Relaxed point defects in Al2SnO5 (Cmcm)

Each is one defect in a periodic cell, named by the atoms that it adds and removes. Nearby atoms may have rearranged, and its site needn't be the most stable one. Unless it was free, the lattice is the bulk crystal's, which may come from another functional.

Hg in place of one Sn atom (Al20HgO50Sn9), loosely relaxed in r2SCAN:
80
Lattice="0 -9.5708 0 0 0 10.0575 -9.0923 -4.7854 0" pbc="T T T"
Al -3.632 -8.285 0.512
Al 0.001 -8.186 0.519
Al -5.46 -3.5 0.512
Al -7.232 -8.268 0.612
O -5.419 -7.747 0.56
Al -1.859 -3.483 0.61
O -3.672 -2.962 0.562
O -7.265 -12.542 0.66
O -1.826 -7.756 0.66
O -0.001 -2.949 0.741
O -9.091 -5.152 1.005
O -7.249 -10.01 1.098
O -3.648 -9.999 1.091
O -5.444 -5.214 1.092
O -1.842 -5.225 1.096
O -5.444 -12.265 2.51
O -9.091 -12.227 2.516
Sn -7.255 -11.368 2.514
Sn -3.651 -11.358 2.512
O -7.105 -7.647 2.512
O -3.648 -7.479 2.508
Sn -5.442 -6.574 2.514
Sn -1.837 -6.585 2.512
O -1.988 -2.862 2.515
Hg 0 -1.643 2.51
O -7.249 -10.01 3.93
O -3.65 -9.998 3.934
O -5.444 -5.212 3.934
O -1.842 -5.225 3.929
O -0.003 -0.367 4.017
O 0 -2.945 4.29
O -7.264 -12.542 4.366
Al -7.233 -8.268 4.416
O -1.83 -7.756 4.364
Al -1.861 -3.483 4.413
Al -3.633 -8.285 4.516
Al -0.001 -8.184 4.501
O -5.419 -7.747 4.462
Al -5.46 -3.499 4.516
O -3.674 -2.961 4.463
Al -7.271 -10.852 5.568
Al -3.635 -10.89 5.571
Al -5.459 -6.104 5.572
Al -1.821 -6.067 5.567
Al -0.001 -1.315 5.602
O -5.475 -11.361 5.733
O -7.291 -6.599 5.681
O -3.617 -6.576 5.732
O 0 -6.6 5.661
O -1.802 -1.811 5.683
O -3.596 -9.163 6.143
O -7.34 -9.129 6.103
O 0.001 -9.146 6.122
O -5.497 -4.377 6.143
O -1.754 -4.344 6.1
O -7.3 -11.672 7.538
Sn -7.282 -7.792 7.543
Sn -3.623 -7.776 7.542
Sn -0.003 -7.772 7.538
O -5.463 -6.927 7.543
O -1.796 -6.887 7.542
Sn -5.468 -2.99 7.542
Sn -1.81 -3.008 7.541
O -3.628 -2.141 7.545
O -0.001 -2.099 7.542
O -3.594 -9.162 8.941
O -5.497 -4.377 8.942
O -7.345 -9.13 8.983
O 0 -9.146 8.954
O -1.747 -4.345 8.981
O -9.091 -11.388 9.419
O -5.477 -11.361 9.351
O -7.293 -6.598 9.401
O -3.616 -6.575 9.351
O -1.799 -1.813 9.401
Al -7.272 -10.852 9.518
Al -3.634 -10.891 9.509
Al -5.459 -6.105 9.51
Al -1.82 -6.068 9.515
Al 0 -1.313 9.475

Hg in place of one Sn atom (Al20HgO50Sn9, charge +2), loosely relaxed in r2SCAN:
80
Lattice="0 -9.5708 0 0 0 10.0575 -9.0923 -4.7854 0" pbc="T T T"
Al -9.085 -12.885 0.493
Al -5.452 -3.466 0.548
Al -1.819 -3.505 0.517
O -7.245 -12.47 0.637
Al -7.223 -8.259 0.614
Al -3.634 -8.246 0.563
O -1.823 -7.733 0.629
O -5.444 -7.718 0.654
O -9.055 -7.638 0.691
O -3.625 -2.933 0.667
O -8.853 -5.047 0.933
O -7.214 -9.976 1.114
O -3.576 -9.969 1.148
O -1.79 -5.22 1.086
O -5.472 -5.173 1.151
Hg -9.075 -6.322 2.388
O -2.023 -2.978 2.352
O -5.466 -12.252 2.529
Sn -7.274 -11.348 2.511
Sn -3.703 -11.332 2.549
O -3.635 -7.467 2.488
O -0.016 -7.421 2.5
Sn -5.447 -6.574 2.539
Sn -1.848 -6.55 2.525
O -7.144 -7.63 2.667
O -0.909 -3.142 3.321
O -7.298 -10.008 3.952
O -3.58 -10.02 3.987
O -2 -5.263 4.015
O -5.421 -5.233 3.975
O -0.098 -0.393 4.008
O -7.294 -12.554 4.349
O -1.791 -7.756 4.385
O -3.706 -2.964 4.446
Al -9.088 -12.985 4.491
Al -6.985 -8.325 4.454
O -5.295 -7.76 4.503
Al -5.521 -3.514 4.529
Al -3.539 -8.301 4.565
Al -2.079 -3.612 4.691
O -7.506 -6.795 5.461
Al -7.269 -10.881 5.589
Al -3.661 -10.899 5.625
Al -5.362 -6.121 5.595
Al -1.797 -6.141 5.637
O -1.687 -1.964 5.645
O -9.077 -11.374 5.702
O -5.485 -11.392 5.702
Al -0.013 -1.209 5.692
O -3.562 -6.595 5.786
O -9.062 -13.883 6.14
O -7.224 -9.174 6.122
O -3.498 -9.189 6.185
O -5.554 -4.398 6.158
O -1.723 -4.424 6.226
O -5.501 -6.937 7.349
O -3.599 -2.159 7.42
Sn -7.279 -7.819 7.537
Sn -9.063 -12.497 7.561
O -7.251 -11.658 7.577
Sn -3.648 -7.78 7.572
O -1.8 -6.91 7.599
O -9.06 -6.824 7.576
Sn -5.443 -3.002 7.557
Sn -1.778 -2.985 7.586
O -0.011 -9.112 8.937
O -7.33 -9.119 9.002
O -3.657 -9.141 8.992
O -5.427 -4.353 8.983
O -1.76 -4.36 8.975
O -5.401 -11.359 9.371
O -9.073 -11.346 9.413
O -7.226 -6.579 9.354
O -3.671 -6.571 9.356
Al -9.024 -6.056 9.425
O -1.797 -1.799 9.396
Al -7.228 -10.844 9.529
Al -1.828 -6.098 9.508
Al -3.614 -10.839 9.578
Al -5.458 -6.05 9.593

Hg in place of one Sn atom (Al20HgO50Sn9, charge +4), loosely relaxed in r2SCAN:
80
Lattice="0 -9.5708 0 0 0 10.0575 -9.0923 -4.7854 0" pbc="T T T"
Al -7.123 -8.297 0.436
Al -3.615 -8.265 0.544
O -9.072 -7.723 0.535
Al -5.483 -3.494 0.548
Al -1.98 -3.503 0.456
Al -0.008 -8.067 0.607
O -5.415 -7.727 0.621
O -3.704 -2.937 0.598
O -7.281 -12.589 0.738
O -1.816 -7.777 0.716
O -7.275 -9.975 1.046
O -3.641 -9.983 1.084
O -5.461 -5.206 1.088
O -1.827 -5.18 1.061
O -9.015 -4.841 1.851
O -5.443 -12.234 2.514
Sn -7.217 -11.276 2.512
Sn -3.671 -11.303 2.513
O -3.648 -7.452 2.511
O -0.005 -7.177 2.521
Sn -5.424 -6.532 2.514
Sn -1.884 -6.487 2.516
O -1.959 -2.844 2.457
Hg -0.008 -2.668 2.509
O -7.144 -7.646 2.563
O -9.017 -4.844 3.174
O -3.622 -9.984 3.944
O -5.449 -5.204 3.937
O -7.269 -9.978 3.976
O -1.824 -5.177 3.974
O -7.275 -12.577 4.303
O -1.816 -7.78 4.307
Al -0.004 -8.063 4.417
O -5.397 -7.727 4.419
O -3.687 -2.936 4.411
Al -3.609 -8.269 4.487
Al -5.476 -3.491 4.472
O -0.024 -2.937 4.488
Al -7.116 -8.292 4.569
Al -1.976 -3.509 4.594
Al -7.302 -10.862 5.619
Al -3.685 -10.85 5.586
Al -5.407 -6.067 5.578
Al -1.793 -6.079 5.61
O -5.513 -11.361 5.719
O -7.275 -6.616 5.69
O -3.578 -6.581 5.715
O 0 -6.635 5.657
O -1.832 -1.83 5.709
Al -0.006 -1.434 5.77
O -0.006 -9.232 5.908
O -3.63 -9.139 6.134
O -5.469 -4.351 6.123
O -7.288 -9.152 6.161
O -1.813 -4.374 6.176
O -7.351 -11.767 7.535
Sn -0.004 -7.971 7.539
Sn -7.192 -7.775 7.531
Sn -3.611 -7.773 7.544
O -1.746 -6.986 7.547
O -5.417 -6.858 7.534
Sn -5.486 -2.996 7.541
O -0.003 -2.12 7.54
Sn -1.903 -3 7.553
O -3.679 -2.08 7.554
O -7.289 -9.151 8.905
O -1.803 -4.374 8.927
O -3.63 -9.14 8.955
O -5.472 -4.353 8.957
O -0.003 -9.231 9.171
Al -9.09 -6.218 9.311
O -9.088 -11.422 9.431
O -5.53 -11.363 9.365
O -7.267 -6.612 9.374
O -3.588 -6.583 9.374
O -1.82 -1.832 9.394
Al -7.308 -10.854 9.453
Al -3.692 -10.853 9.5
Al -5.411 -6.066 9.502
Al -1.796 -6.084 9.486

Hg in place of one Sn atom (Al20HgO50Sn9, charge -1, atomic moments summing to 0.9 μB), loosely relaxed in r2SCAN:
80
Lattice="0 -9.5708 0 0 0 10.0575 -9.0923 -4.7854 0" pbc="T T T"
Al -3.639 -8.277 0.52
Al -0.001 -8.215 0.495
Al -5.454 -3.491 0.52
O -7.266 -12.533 0.647
Al -7.275 -8.27 0.584
O -9.091 -7.765 0.564
O -5.437 -7.748 0.591
O -1.827 -7.748 0.647
Al -1.816 -3.483 0.584
O -3.657 -2.963 0.591
O -9.09 -5.129 0.979
O -7.273 -10.01 1.092
O -3.645 -9.995 1.1
O -5.449 -5.21 1.101
O -1.818 -5.224 1.091
O -5.445 -12.247 2.513
Sn -7.264 -11.364 2.513
Sn -3.619 -11.378 2.512
O -7.142 -7.668 2.514
O -3.647 -7.462 2.512
O 0 -7.435 2.513
Sn -5.473 -6.592 2.513
Sn -1.829 -6.579 2.513
Hg -9.09 -6.455 2.512
O -1.949 -2.881 2.511
O -7.273 -10.01 3.934
O -3.645 -9.995 3.924
O -5.448 -5.21 3.925
O -1.818 -5.223 3.934
O -0.005 -0.344 4.046
O -7.266 -12.534 4.379
Al -7.276 -8.269 4.441
O -5.437 -7.748 4.434
O -1.827 -7.747 4.378
Al -1.816 -3.483 4.442
O -3.655 -2.963 4.433
Al -3.639 -8.277 4.506
Al 0 -8.215 4.529
Al -5.453 -3.491 4.505
O 0 -2.979 4.462
Al -7.264 -10.855 5.567
Al -3.637 -10.885 5.562
Al -5.456 -6.1 5.564
Al -1.829 -6.07 5.567
Al 0 -1.318 5.583
O -5.465 -11.375 5.705
O -7.265 -6.578 5.71
O -3.626 -6.59 5.705
O 0 -6.586 5.686
O -1.828 -1.793 5.71
O -3.623 -9.16 6.134
O -7.266 -9.141 6.121
O -5.467 -4.374 6.134
O -1.827 -4.356 6.121
O 0.001 -9.14 6.158
O -7.279 -11.673 7.54
Sn -7.271 -7.778 7.541
Sn -3.631 -7.783 7.541
Sn -0.001 -7.758 7.541
O -5.445 -6.914 7.541
O -1.815 -6.888 7.542
Sn -5.463 -2.997 7.541
Sn -1.821 -2.993 7.541
O -3.648 -2.13 7.543
O 0 -2.122 7.542
O -3.624 -9.16 8.948
O -0.001 -9.141 8.922
O -5.469 -4.374 8.949
O -7.268 -9.142 8.962
O -1.825 -4.356 8.962
O -5.466 -11.375 9.377
O -7.265 -6.579 9.372
O -3.626 -6.589 9.379
O 0 -6.587 9.397
O -1.827 -1.794 9.374
Al -7.264 -10.855 9.516
Al -3.637 -10.886 9.519
Al -5.456 -6.1 9.52
Al -1.829 -6.07 9.516
Al 0 -1.318 9.499

Hg in place of one Sn atom (Al20HgO50Sn9, charge +1, atomic moments summing to 0.9 μB), loosely relaxed in r2SCAN:
80
Lattice="0 -9.5708 0 0 0 10.0575 -9.0923 -4.7854 0" pbc="T T T"
Al -9.091 -12.976 0.526
Al -3.623 -8.281 0.517
Al -5.468 -3.492 0.516
Al -7.225 -8.276 0.576
O -5.423 -7.749 0.601
Al -1.867 -3.489 0.578
O -3.668 -2.968 0.599
O -7.271 -12.538 0.66
O -1.822 -7.75 0.656
O 0 -2.978 0.754
O -0.008 -0.39 1.008
O -7.24 -10.001 1.099
O -3.637 -9.994 1.086
O -5.459 -5.207 1.088
O -1.847 -5.216 1.099
O -5.453 -12.264 2.511
O -9.09 -12.235 2.515
Sn -7.256 -11.363 2.513
Sn -3.68 -11.334 2.513
O -7.134 -7.593 2.513
O -3.638 -7.48 2.51
Sn -1.833 -6.579 2.513
Hg -9.091 -6.485 2.513
Sn -5.411 -6.547 2.513
O -1.961 -2.808 2.515
O -7.238 -10.001 3.926
O -3.637 -9.994 3.939
O -5.458 -5.207 3.938
O -1.851 -5.216 3.926
O -0.012 -0.39 4.017
O -9.091 -7.762 4.275
O -7.27 -12.538 4.366
O -5.421 -7.749 4.422
O -1.825 -7.75 4.368
Al -1.867 -3.489 4.446
O -3.669 -2.968 4.426
Al -7.224 -8.275 4.451
Al -3.624 -8.282 4.51
Al 0 -8.188 4.495
Al -5.468 -3.493 4.509
Al -7.268 -10.863 5.564
Al -3.633 -10.88 5.576
Al -5.46 -6.092 5.575
Al -1.823 -6.077 5.563
Al -0.001 -1.306 5.622
O -5.464 -11.366 5.724
O -7.296 -6.616 5.668
O -3.63 -6.576 5.724
O 0 -6.6 5.663
O -1.797 -1.83 5.672
O -9.09 -13.93 6.122
O -3.602 -9.156 6.14
O -7.338 -9.139 6.108
O -5.493 -4.37 6.139
O -1.751 -4.354 6.107
O -7.292 -11.673 7.538
Sn -7.283 -7.797 7.542
Sn -3.632 -7.772 7.542
Sn -0.002 -7.759 7.54
O -5.475 -6.919 7.543
O -1.803 -6.889 7.542
Sn -5.462 -2.988 7.541
Sn -1.81 -3.013 7.541
O -3.619 -2.133 7.543
O 0 -2.094 7.54
O -3.6 -9.155 8.944
O -5.493 -4.37 8.943
O -9.091 -13.93 8.957
O -7.342 -9.14 8.975
O -1.746 -4.355 8.975
O -9.091 -11.387 9.417
O -5.465 -11.367 9.361
O -7.297 -6.616 9.415
O -3.629 -6.576 9.36
O -1.795 -1.832 9.412
Al -7.269 -10.862 9.519
Al -3.632 -10.88 9.506
Al -5.459 -6.093 9.508
Al -1.822 -6.079 9.519
Al 0 -1.304 9.458

Hg in place of one Sn atom (Al20HgO50Sn9, charge +3, atomic moments summing to 0.8 μB), loosely relaxed in r2SCAN:
80
Lattice="0 -9.5708 0 0 0 10.0575 -9.0923 -4.7854 0" pbc="T T T"
Al -7.121 -8.297 0.432
Al -3.608 -8.256 0.531
O -9.067 -7.729 0.533
Al -5.497 -3.471 0.524
Al -1.98 -3.505 0.461
Al -0.003 -8.081 0.609
O -5.415 -7.719 0.63
O -3.701 -2.94 0.609
O -7.285 -12.531 0.706
O -1.813 -7.747 0.699
O -7.277 -9.954 1.067
O -3.636 -9.975 1.084
O -5.479 -5.188 1.084
O -1.818 -5.176 1.07
O -0.003 -0.11 1.841
O -1.954 -2.837 2.439
O -5.444 -12.22 2.516
Sn -7.222 -11.284 2.511
Sn -3.671 -11.298 2.512
Hg -9.089 -7.446 2.514
O -3.648 -7.434 2.508
O -0.001 -7.206 2.516
Sn -5.424 -6.511 2.514
Sn -1.87 -6.497 2.516
O -7.139 -7.622 2.583
O -0.001 -0.111 3.183
O -3.612 -9.975 3.942
O -5.459 -5.188 3.943
O -7.273 -9.963 3.957
O -1.817 -5.168 3.961
O -7.28 -12.535 4.325
O -1.811 -7.743 4.324
Al -9.091 -12.865 4.415
O -5.391 -7.723 4.413
O -3.677 -2.936 4.398
Al -3.597 -8.258 4.502
Al -5.485 -3.469 4.497
O -0.027 -2.945 4.495
Al -7.112 -8.29 4.565
Al -1.972 -3.512 4.599
Al -7.292 -10.888 5.58
Al -3.681 -10.844 5.584
Al -5.405 -6.06 5.582
Al -1.796 -6.104 5.583
O -5.49 -11.368 5.708
O -7.276 -6.624 5.688
O -3.593 -6.579 5.716
O 0 -6.633 5.671
O -1.827 -1.838 5.712
Al -0.005 -1.435 5.766
O -0.004 -9.234 5.918
O -7.268 -9.171 6.15
O -3.611 -9.138 6.134
O -5.47 -4.351 6.13
O -1.823 -4.392 6.174
O -7.336 -11.776 7.535
Sn -0.001 -7.944 7.541
Sn -7.19 -7.804 7.531
Sn -3.618 -7.772 7.544
O -1.757 -6.993 7.547
O -5.429 -6.867 7.533
Sn -5.477 -2.987 7.541
O -0.001 -2.137 7.542
Sn -1.904 -3.019 7.555
O -3.666 -2.082 7.553
O -7.266 -9.175 8.913
O -5.484 -4.353 8.95
O -1.821 -4.387 8.934
O -3.625 -9.136 8.955
O -9.091 -14.018 9.164
Al -9.089 -6.22 9.318
O -5.504 -11.367 9.369
O -7.268 -6.622 9.373
O -3.604 -6.581 9.374
O 0.001 -6.633 9.412
O -1.817 -1.837 9.396
Al -7.297 -10.886 9.5
Al -3.69 -10.846 9.5
Al -5.413 -6.058 9.501
Al -1.801 -6.105 9.506

Ba in place of one Sn atom (Al20BaO50Sn9, charge -2), loosely relaxed in r2SCAN:
80
Lattice="0 -9.5708 0 0 0 10.0575 -9.0923 -4.7854 0" pbc="T T T"
Al -0.098 -8.251 0.402
Al -3.594 -8.33 0.476
O -1.865 -7.657 0.507
O 0.001 -2.967 0.473
Al -7.338 -8.259 0.607
O -5.369 -7.775 0.61
Al -5.417 -3.503 0.582
Al -1.737 -3.45 0.65
O -3.612 -2.969 0.587
O -7.301 -12.729 0.826
O -0.527 -0.302 0.926
O -7.32 -10.051 1.075
O -3.665 -10.013 1.08
O -1.817 -5.207 1.085
O -5.345 -5.265 1.157
O -5.376 -12.209 2.514
Sn -7.271 -11.401 2.515
Sn -3.497 -11.359 2.515
O -7.066 -7.761 2.515
O -3.501 -7.589 2.514
O -0.061 -7.434 2.517
Sn -5.307 -6.771 2.515
Sn -1.806 -6.528 2.514
Ba -7.97 -5.405 2.515
O -1.829 -2.833 2.514
O -3.666 -10.014 3.949
O -5.345 -5.265 3.873
O -1.819 -5.207 3.944
O -7.319 -10.05 3.954
O -0.525 -0.303 4.101
O -7.299 -12.73 4.203
Al -7.338 -8.258 4.423
O -5.368 -7.775 4.42
Al -5.417 -3.504 4.447
Al -1.737 -3.451 4.379
O -3.613 -2.969 4.443
O -1.867 -7.658 4.522
Al -3.594 -8.331 4.554
Al -0.098 -8.251 4.624
O 0 -2.968 4.557
Al -5.457 -6.112 5.536
Al -0.092 -1.32 5.518
O -5.522 -11.435 5.628
Al -3.671 -10.92 5.576
Al -7.256 -10.793 5.618
O -7.258 -6.55 5.579
Al -1.84 -6.05 5.592
O -9.038 -11.378 5.693
O -3.653 -6.547 5.796
O -1.884 -1.767 5.836
O -7.196 -9.099 6.128
O -5.5 -4.388 6.091
O -1.817 -4.35 6.125
O -8.915 -13.939 6.196
O -3.67 -9.178 6.168
Sn -9.056 -12.547 7.542
O -7.249 -11.606 7.543
Sn -3.66 -7.76 7.543
Sn -7.294 -7.736 7.543
O -9.078 -6.902 7.543
O -5.497 -6.891 7.544
O -1.791 -6.921 7.543
Sn -5.512 -3.072 7.543
Sn -1.841 -2.983 7.543
O -3.744 -2.17 7.544
O -8.912 -13.94 8.889
O -3.668 -9.178 8.919
O -7.197 -9.099 8.959
O -5.5 -4.387 8.996
O -1.816 -4.35 8.961
O -3.653 -6.547 9.292
O -1.883 -1.768 9.251
O -9.038 -11.379 9.392
O -5.522 -11.435 9.46
Al -3.67 -10.92 9.511
Al -7.256 -10.793 9.469
O -7.258 -6.55 9.507
Al -1.84 -6.05 9.495
Al -5.457 -6.112 9.55
Al -0.092 -1.32 9.567

Ba in place of one Sn atom (Al20BaO50Sn9), loosely relaxed in r2SCAN:
80
Lattice="0 -9.5708 0 0 0 10.0575 -9.0923 -4.7854 0" pbc="T T T"
Al -0.02 -8.303 0.19
Al -3.622 -8.306 0.456
O -9.079 -7.783 0.465
O -1.788 -7.707 0.548
Al -5.444 -3.476 0.529
Al -7.327 -8.222 0.644
O -5.383 -7.738 0.596
Al -1.748 -3.43 0.596
O -3.657 -2.964 0.583
O -7.357 -12.587 0.749
O -0.22 -0.298 0.872
O -1.767 -5.208 1.044
O -7.384 -9.995 1.145
O -3.668 -9.992 1.066
O -5.429 -5.194 1.12
Sn -1.824 -6.577 2.42
O -1.846 -2.809 2.436
O -5.388 -12.216 2.544
Sn -7.232 -11.37 2.522
Sn -3.538 -11.347 2.49
O -7.112 -7.57 2.478
O -3.571 -7.534 2.502
Sn -5.365 -6.627 2.481
O -0.03 -7.379 2.766
Ba -8.543 -5.597 2.976
O -7.12 -10.016 3.944
O -3.455 -9.977 3.938
O -2.024 -5.294 3.88
O -5.52 -5.192 3.879
O -8.981 -8.235 4.135
Al -1.844 -3.574 4.19
O -7.268 -12.566 4.319
Al -7.148 -8.276 4.417
O -5.392 -7.701 4.385
O -3.547 -2.9 4.448
Al -3.617 -8.264 4.508
O -1.838 -7.734 4.49
Al -5.388 -3.444 4.482
Al -0.024 -7.785 4.562
O -0.656 -2.287 4.724
Al -5.505 -6.085 5.547
O -5.404 -11.4 5.635
Al -7.137 -10.792 5.605
Al -3.614 -10.814 5.614
O -7.375 -6.576 5.606
Al -1.939 -5.982 5.592
O -9.077 -11.181 5.679
O -3.68 -6.517 5.734
O -9.006 -13.868 5.807
O -1.83 -4.239 6.025
O -7.139 -9.092 6.118
O -3.868 -9.094 6.111
O -5.499 -4.368 6.09
Al -0.074 -1.253 6.097
O -1.907 -1.313 6.314
Sn -9.083 -12.51 7.387
O -7.261 -11.674 7.364
Sn -3.675 -7.754 7.522
O -5.494 -6.855 7.485
O -1.817 -6.899 7.451
Sn -5.517 -3.06 7.545
Sn -7.221 -7.832 7.613
O -9.042 -6.998 7.626
Sn -1.911 -2.973 7.56
O -3.775 -2.178 7.667
O -8.994 -13.995 8.647
O -3.639 -9.17 8.903
O -1.835 -4.372 8.917
O -7.182 -9.17 9.013
O -5.543 -4.389 8.972
O -9.051 -11.419 9.275
O -3.63 -6.575 9.316
O -1.855 -1.807 9.345
O -7.239 -6.587 9.426
O -5.565 -11.422 9.456
Al -3.675 -10.922 9.493
Al -5.463 -6.096 9.544
Al -1.826 -6.053 9.468
Al -7.287 -10.831 9.597
Al -0.027 -1.408 9.56

Ba in place of one Sn atom (Al20BaO50Sn9, charge +2), loosely relaxed in r2SCAN:
80
Lattice="0 -9.5708 0 0 0 10.0575 -9.0923 -4.7854 0" pbc="T T T"
O -0.018 -9.539 0.089
Al -3.667 -8.299 0.535
Al -5.412 -3.511 0.535
O -0.007 -2.921 0.502
Al -7.309 -8.251 0.599
O -5.46 -7.787 0.638
Al -1.776 -3.475 0.614
O -3.608 -2.988 0.618
O -7.269 -12.495 0.694
Al -0.001 -7.835 0.653
O -1.824 -7.711 0.714
O -7.354 -9.993 1.089
O -3.55 -10.016 1.108
O -5.524 -5.23 1.113
O -1.741 -5.213 1.094
O -5.408 -12.275 2.49
O -9.09 -12.238 2.511
Sn -3.582 -11.423 2.509
Sn -7.145 -11.301 2.506
O -7.263 -7.57 2.509
O -3.681 -7.489 2.53
Sn -5.508 -6.637 2.513
Sn -1.943 -6.515 2.516
Ba -9.089 -5.882 2.511
O -1.824 -2.781 2.513
O -7.347 -10.001 3.93
O -3.567 -10.015 3.909
O -5.542 -5.232 3.915
O -1.734 -5.207 3.933
O -7.264 -12.499 4.307
O -1.819 -7.71 4.326
Al -9.088 -12.621 4.368
Al -7.312 -8.263 4.407
O -5.483 -7.773 4.406
Al -1.78 -3.465 4.423
O -3.63 -3.003 4.382
Al -3.677 -8.295 4.488
O -9.08 -7.707 4.521
Al -5.422 -3.515 4.487
O -9.072 -14.323 4.938
Al -3.629 -10.906 5.551
Al -7.174 -10.842 5.557
Al -5.472 -6.116 5.563
Al -1.913 -6.062 5.551
O -9.085 -11.414 5.716
O -5.444 -11.412 5.651
O -3.647 -6.626 5.656
O -1.845 -1.863 5.741
O -7.261 -6.587 5.811
Al -0.003 -1.638 5.805
O -7.23 -9.166 6.095
O -3.627 -9.179 6.109
O -5.471 -4.388 6.115
O -1.861 -4.395 6.107
O -0.263 -9.4 6.408
Sn -9.091 -12.445 7.54
O -7.253 -11.698 7.527
Sn -7.149 -7.866 7.541
Sn -3.634 -7.839 7.536
O -5.391 -6.906 7.546
Sn -5.453 -3.053 7.544
Sn -1.941 -3.082 7.539
O 0 -2.378 7.54
O -3.697 -2.118 7.533
O -1.836 -6.911 7.551
O -8.836 -14.185 8.674
O -7.23 -9.18 8.973
O -3.614 -9.174 8.966
O -5.459 -4.394 8.97
O -1.862 -4.381 8.984
O -7.245 -6.645 9.334
Al -9.086 -6.423 9.275
O -1.828 -1.806 9.275
O -5.441 -11.41 9.422
O -3.644 -6.626 9.429
O -0.004 -6.627 9.364
Al -3.617 -10.901 9.518
Al -7.176 -10.847 9.528
Al -5.46 -6.121 9.528
Al -1.916 -6.055 9.524

Ba in place of one Sn atom (Al20BaO50Sn9, charge -1, atomic moments summing to 0.9 μB), loosely relaxed in r2SCAN:
80
Lattice="0 -9.5708 0 0 0 10.0575 -9.0923 -4.7854 0" pbc="T T T"
Al -0.074 -8.192 0.392
Al -3.592 -8.326 0.474
O -9.089 -7.746 0.467
O -1.848 -7.666 0.512
Al -7.335 -8.254 0.61
O -5.377 -7.779 0.62
Al -5.409 -3.499 0.574
O -3.608 -2.97 0.591
Al -1.735 -3.447 0.656
O -7.309 -12.725 0.812
O -0.491 -0.295 0.889
O -7.32 -10.044 1.074
O -3.642 -10.011 1.08
O -1.809 -5.207 1.084
O -5.385 -5.263 1.163
O -5.385 -12.211 2.512
Sn -7.26 -11.388 2.512
Sn -3.505 -11.367 2.513
O -7.088 -7.72 2.512
O -3.493 -7.589 2.512
O -0.054 -7.447 2.522
Sn -5.298 -6.78 2.514
Sn -1.802 -6.523 2.513
Ba -7.956 -5.358 2.517
O -1.813 -2.807 2.513
O -3.643 -10.011 3.946
O -5.381 -5.264 3.864
O -1.811 -5.205 3.942
O -7.316 -10.044 3.951
O -0.494 -0.296 4.137
O -7.301 -12.725 4.214
Al -7.333 -8.254 4.413
O -5.375 -7.78 4.407
Al -1.735 -3.447 4.374
O -3.607 -2.97 4.433
O -1.85 -7.665 4.514
Al -5.406 -3.5 4.452
Al -3.592 -8.327 4.554
Al -0.071 -8.184 4.618
O -9.087 -7.749 4.558
Al -5.455 -6.109 5.536
O -5.513 -11.434 5.623
Al -3.662 -10.914 5.574
Al -7.24 -10.788 5.618
O -7.256 -6.539 5.591
Al -1.853 -6.04 5.591
Al -0.063 -1.369 5.57
O -9.031 -11.371 5.699
O -3.653 -6.555 5.774
O -1.871 -1.76 5.827
O -7.189 -9.095 6.121
O -5.495 -4.386 6.088
O -1.816 -4.342 6.121
O -8.992 -13.948 6.182
O -3.667 -9.175 6.165
Sn -9.066 -12.53 7.536
O -7.246 -11.624 7.539
Sn -3.657 -7.761 7.542
Sn -7.279 -7.745 7.542
O -9.07 -6.907 7.541
O -5.489 -6.883 7.543
O -1.795 -6.903 7.54
Sn -5.499 -3.071 7.542
Sn -1.847 -2.986 7.542
O -3.736 -2.16 7.543
O -8.986 -13.948 8.885
O -3.668 -9.174 8.92
O -7.19 -9.096 8.96
O -5.497 -4.386 8.996
O -1.815 -4.342 8.965
O -3.653 -6.555 9.311
O -1.872 -1.756 9.254
O -9.032 -11.373 9.379
O -5.516 -11.435 9.46
Al -3.663 -10.914 9.509
Al -7.242 -10.788 9.465
O -7.258 -6.54 9.495
Al -5.456 -6.109 9.549
Al -1.851 -6.041 9.492
Al -0.065 -1.365 9.514

Ba in place of one Sn atom (Al20BaO50Sn9, charge +1, atomic moments summing to 0.9 μB), loosely relaxed in r2SCAN:
80
Lattice="0 -9.5708 0 0 0 10.0575 -9.0923 -4.7854 0" pbc="T T T"
O -0.02 -0.073 0.296
Al -3.667 -8.297 0.535
Al -5.416 -3.509 0.536
O -0.002 -2.95 0.464
Al -7.315 -8.249 0.593
Al 0 -7.969 0.631
O -5.458 -7.783 0.631
Al -1.767 -3.47 0.599
O -3.615 -2.985 0.609
O -7.254 -12.485 0.682
O -1.838 -7.692 0.682
O -7.329 -9.988 1.103
O -3.568 -10.015 1.106
O -5.506 -5.227 1.115
O -1.762 -5.206 1.102
O -9.091 -12.254 2.511
O -5.417 -12.269 2.499
Sn -3.585 -11.423 2.507
Sn -7.178 -11.318 2.511
O -7.24 -7.603 2.513
O -3.674 -7.484 2.522
Sn -5.509 -6.638 2.515
Sn -1.911 -6.534 2.511
Ba -9.088 -5.929 2.509
O -1.851 -2.815 2.509
O -7.326 -9.992 3.923
O -3.582 -10.012 3.908
O -5.519 -5.23 3.916
O -1.76 -5.203 3.92
O -7.251 -12.479 4.339
O -1.835 -7.699 4.341
Al -9.089 -12.755 4.391
Al -7.322 -8.255 4.424
O -5.473 -7.771 4.414
Al -1.775 -3.464 4.43
O -3.63 -2.998 4.391
Al -3.672 -8.294 4.488
Al -5.422 -3.511 4.486
O -9.088 -7.736 4.558
O -9.071 -4.86 4.723
Al -7.156 -10.843 5.53
Al -1.929 -6.058 5.52
Al -3.62 -10.902 5.551
Al -5.481 -6.115 5.567
O -5.425 -11.4 5.662
O -3.658 -6.616 5.67
O -0.003 -6.639 5.684
O -1.854 -1.849 5.75
Al -0.014 -1.519 5.747
O -7.26 -6.587 5.803
O -7.227 -9.174 6.102
O -3.611 -9.172 6.113
O -5.477 -4.382 6.117
O -1.864 -4.399 6.11
O -0.336 -9.444 6.875
Sn -9.091 -12.271 7.54
O -7.228 -11.651 7.51
Sn -7.187 -7.851 7.54
Sn -3.643 -7.826 7.537
O -9.091 -7.129 7.54
O -5.407 -6.915 7.538
Sn -1.903 -3.066 7.54
Sn -5.446 -3.042 7.543
O -3.683 -2.129 7.542
O -1.86 -6.866 7.569
O -8.751 -4.657 8.2
O -7.227 -9.183 8.97
O -3.612 -9.167 8.962
O -5.477 -4.386 8.968
O -1.863 -4.388 8.978
O -7.235 -6.633 9.33
Al -9.075 -6.304 9.332
O -1.829 -1.801 9.275
O -9.085 -11.424 9.396
O -5.432 -11.401 9.412
O -3.664 -6.613 9.417
Al -3.609 -10.9 9.513
Al -5.469 -6.117 9.529
Al -7.16 -10.843 9.561
Al -1.934 -6.057 9.552
